Relaxed structures from a DFT study of Au on Si's site next to interstitial O in Si (Fd-3m)

They can include metastable forms, forms that only their symmetry keeps from distorting, and reference structures, such as a clean host or a free molecule. Many lattices were held, and may come from another functional. Learned potentials proposed many of the starting structures, and made any amorphous part.

A supercell with the defect (1 Au, 1 O and 63 Si atoms, charge -1), relaxed in r2SCAN:
65
Lattice="10.8884 0 0 0 0 10.8885 0 -10.8885 0" pbc="T T T"
Si 6.264 -4.898 0.463
Si 6.135 -10.186 0.649
Si 0.66 -4.775 0.643
Au 3.258 -1.914 0.584
Si 0.766 -10.287 0.717
Si 3.416 -7.476 0.692
Si 8.892 -7.534 0.654
Si 8.843 -2.056 0.689
O 5.262 -3.896 1.253
Si 10.252 -8.888 2.03
Si 4.77 -8.849 2.041
Si 7.53 -6.162 1.999
Si 2.03 -6.092 2.027
Si 10.23 -3.398 2.034
Si 7.465 -0.667 2.026
Si 2.096 -0.695 2.23
Si 4.394 -3.064 2.337
Si 8.836 -10.203 3.393
Si 0.673 -7.468 3.387
Si 6.111 -7.455 3.384
Si 8.824 -4.74 3.374
Si 3.404 -10.139 3.486
Si 3.272 -4.726 3.499
Si 0.644 -2.032 3.462
Si 6.072 -1.911 3.485
Si 4.743 -6.081 4.744
Si 10.183 -6.108 4.741
Si 7.442 -3.383 4.738
Si 2.018 -8.794 4.792
Si 7.473 -8.825 4.751
Si 10.174 -0.664 4.782
Si 1.961 -3.387 4.863
Si 4.751 -0.594 4.87
Si 0.679 -10.21 6.139
Si 3.415 -7.461 6.111
Si 8.851 -7.49 6.115
Si 6.107 -4.748 6.124
Si 8.818 -2.035 6.107
Si 6.155 -10.172 6.176
Si 0.638 -4.79 6.157
Si 3.386 -2.029 6.169
Si 10.209 -8.855 7.497
Si 4.756 -8.831 7.466
Si 2.041 -6.149 7.477
Si 7.486 -6.125 7.462
Si 4.759 -3.396 7.508
Si 10.187 -3.398 7.455
Si 2.035 -0.672 7.529
Si 7.504 -0.689 7.498
Si 3.445 -10.199 8.848
Si 6.152 -7.534 8.808
Si 3.383 -4.797 8.822
Si 8.883 -4.786 8.804
Si 0.672 -2.093 8.841
Si 6.132 -2.02 8.847
Si 8.874 -10.235 8.871
Si 0.696 -7.514 8.864
Si 4.774 -6.198 10.121
Si 7.562 -3.403 10.121
Si 2.071 -8.869 10.229
Si 7.513 -8.858 10.207
Si 10.209 -6.151 10.202
Si 2.022 -3.48 10.186
Si 10.245 -0.713 10.231
Si 4.811 -0.642 10.192

A supercell with the defect (1 Au, 1 O and 63 Si atoms, charge -1), relaxed in HSE06:
65
Lattice="10.8884 0 0 0 0 10.8885 0 -10.8885 0" pbc="T T T"
Si 6.256 -4.891 0.47
Si 6.137 -10.182 0.646
Si 0.658 -4.778 0.642
Au 3.256 -1.913 0.574
Si 0.776 -10.296 0.722
Si 3.415 -7.477 0.692
Si 8.893 -7.535 0.655
Si 8.843 -2.055 0.689
O 5.251 -3.894 1.261
Si 10.257 -8.892 2.029
Si 4.771 -8.848 2.04
Si 7.53 -6.161 2
Si 2.028 -6.094 2.026
Si 10.229 -3.399 2.032
Si 7.465 -0.663 2.024
Si 2.108 -0.707 2.242
Si 4.388 -3.058 2.343
Si 8.837 -10.203 3.393
Si 0.673 -7.471 3.388
Si 6.111 -7.455 3.385
Si 8.824 -4.741 3.374
Si 3.411 -10.14 3.49
Si 3.266 -4.726 3.501
Si 0.643 -2.038 3.466
Si 6.071 -1.906 3.484
Si 7.474 -8.825 4.75
Si 4.744 -6.079 4.743
Si 10.184 -6.109 4.741
Si 7.44 -3.382 4.734
Si 2.018 -8.796 4.79
Si 10.175 -0.664 4.782
Si 1.959 -3.389 4.867
Si 4.754 -0.592 4.875
Si 0.679 -10.211 6.139
Si 3.414 -7.461 6.107
Si 8.85 -7.489 6.115
Si 6.106 -4.746 6.123
Si 8.816 -2.038 6.104
Si 6.159 -10.17 6.179
Si 0.636 -4.792 6.161
Si 3.385 -2.029 6.17
Si 10.209 -8.854 7.495
Si 4.757 -8.826 7.463
Si 2.041 -6.152 7.476
Si 7.485 -6.122 7.46
Si 4.759 -3.395 7.509
Si 10.182 -3.398 7.455
Si 2.034 -0.671 7.529
Si 7.509 -0.688 7.497
Si 3.447 -10.195 8.844
Si 6.152 -7.532 8.808
Si 3.382 -4.799 8.819
Si 8.88 -4.786 8.806
Si 0.67 -2.096 8.839
Si 6.134 -2.017 8.844
Si 8.878 -10.236 8.872
Si 0.695 -7.517 8.865
Si 4.773 -6.197 10.122
Si 7.557 -3.401 10.123
Si 2.072 -8.871 10.229
Si 7.516 -8.856 10.204
Si 10.208 -6.152 10.2
Si 2.018 -3.485 10.178
Si 10.25 -0.714 10.232
Si 4.815 -0.634 10.185

A supercell with the defect (1 Au, 1 O and 63 Si atoms, charge -1), relaxed in PBEsol:
65
Lattice="10.8884 0 0 0 0 10.8885 0 -10.8885 0" pbc="T T T"
Si 6.271 -4.902 0.46
Si 6.137 -10.186 0.649
Si 0.66 -4.776 0.642
Au 3.244 -1.901 0.567
Si 0.78 -10.301 0.721
Si 3.418 -7.477 0.693
Si 8.899 -7.543 0.652
Si 8.846 -2.056 0.69
O 5.267 -3.893 1.261
Si 4.773 -8.851 2.042
Si 10.261 -8.898 2.027
Si 7.536 -6.17 1.997
Si 2.031 -6.092 2.025
Si 10.235 -3.397 2.033
Si 7.468 -0.666 2.025
Si 2.107 -0.7 2.245
Si 4.373 -3.048 2.333
Si 8.835 -10.2 3.393
Si 0.67 -7.466 3.382
Si 6.11 -7.453 3.384
Si 8.821 -4.737 3.369
Si 3.405 -10.128 3.496
Si 3.266 -4.724 3.499
Si 0.64 -2.03 3.467
Si 6.066 -1.904 3.48
Si 4.743 -6.076 4.739
Si 10.178 -6.107 4.735
Si 7.435 -3.382 4.73
Si 2.011 -8.785 4.796
Si 7.471 -8.823 4.751
Si 10.17 -0.661 4.785
Si 1.956 -3.386 4.867
Si 4.75 -0.589 4.877
Si 0.68 -10.211 6.139
Si 3.42 -7.458 6.109
Si 8.853 -7.491 6.115
Si 6.107 -4.748 6.123
Si 8.811 -2.038 6.103
Si 6.163 -10.171 6.182
Si 0.636 -4.798 6.157
Si 3.385 -2.03 6.168
Si 10.184 -3.4 7.449
Si 10.209 -8.857 7.498
Si 4.757 -8.832 7.465
Si 2.041 -6.154 7.477
Si 7.486 -6.126 7.46
Si 4.76 -3.396 7.509
Si 2.035 -0.671 7.531
Si 7.506 -0.693 7.503
Si 3.446 -10.197 8.849
Si 6.155 -7.537 8.808
Si 3.381 -4.798 8.818
Si 8.883 -4.787 8.802
Si 0.671 -2.096 8.837
Si 6.128 -2.019 8.85
Si 8.877 -10.239 8.875
Si 0.695 -7.516 8.867
Si 4.772 -6.199 10.12
Si 7.564 -3.399 10.119
Si 2.071 -8.871 10.233
Si 7.515 -8.86 10.207
Si 10.207 -6.151 10.201
Si 2.025 -3.48 10.186
Si 10.252 -0.715 10.233
Si 4.807 -0.642 10.197

A supercell with the defect (1 Au, 1 O and 63 Si atoms, charge -1), relaxed in RPBE:
65
Lattice="10.8884 0 0 0 0 10.8885 0 -10.8885 0" pbc="T T T"
Si 6.274 -4.905 0.462
Si 0.656 -4.778 0.644
Au 3.249 -1.91 0.556
Si 0.777 -10.298 0.724
Si 6.139 -10.182 0.651
Si 3.415 -7.476 0.693
Si 8.9 -7.543 0.651
Si 8.843 -2.056 0.689
O 5.286 -3.891 1.286
Si 10.259 -8.896 2.028
Si 4.771 -8.848 2.042
Si 7.54 -6.173 1.996
Si 2.028 -6.093 2.027
Si 10.23 -3.398 2.034
Si 7.466 -0.665 2.026
Si 2.103 -0.703 2.245
Si 4.378 -3.045 2.353
Si 8.835 -10.201 3.393
Si 0.669 -7.468 3.384
Si 6.112 -7.453 3.383
Si 8.821 -4.74 3.37
Si 3.408 -10.134 3.492
Si 3.264 -4.727 3.502
Si 0.64 -2.035 3.467
Si 6.07 -1.898 3.49
Si 7.472 -8.824 4.75
Si 4.744 -6.077 4.74
Si 10.179 -6.108 4.738
Si 7.436 -3.383 4.73
Si 2.012 -8.791 4.792
Si 10.171 -0.662 4.783
Si 1.956 -3.387 4.869
Si 4.751 -0.586 4.882
Si 0.679 -10.211 6.139
Si 3.418 -7.46 6.105
Si 8.851 -7.49 6.115
Si 6.106 -4.746 6.123
Si 8.812 -2.038 6.1
Si 6.162 -10.166 6.183
Si 0.635 -4.796 6.159
Si 3.385 -2.028 6.17
Si 10.18 -3.398 7.448
Si 10.208 -8.855 7.497
Si 4.755 -8.826 7.465
Si 2.04 -6.156 7.474
Si 7.484 -6.124 7.46
Si 4.759 -3.395 7.509
Si 2.034 -0.67 7.531
Si 7.508 -0.691 7.499
Si 3.446 -10.194 8.846
Si 6.153 -7.533 8.809
Si 3.381 -4.801 8.814
Si 8.884 -4.788 8.801
Si 0.666 -2.095 8.834
Si 6.133 -2.019 8.846
Si 8.877 -10.239 8.873
Si 0.696 -7.517 8.866
Si 4.77 -6.197 10.122
Si 7.564 -3.401 10.118
Si 2.07 -8.872 10.233
Si 7.515 -8.859 10.205
Si 10.208 -6.152 10.2
Si 2.008 -3.491 10.171
Si 10.25 -0.714 10.234
Si 4.819 -0.631 10.185
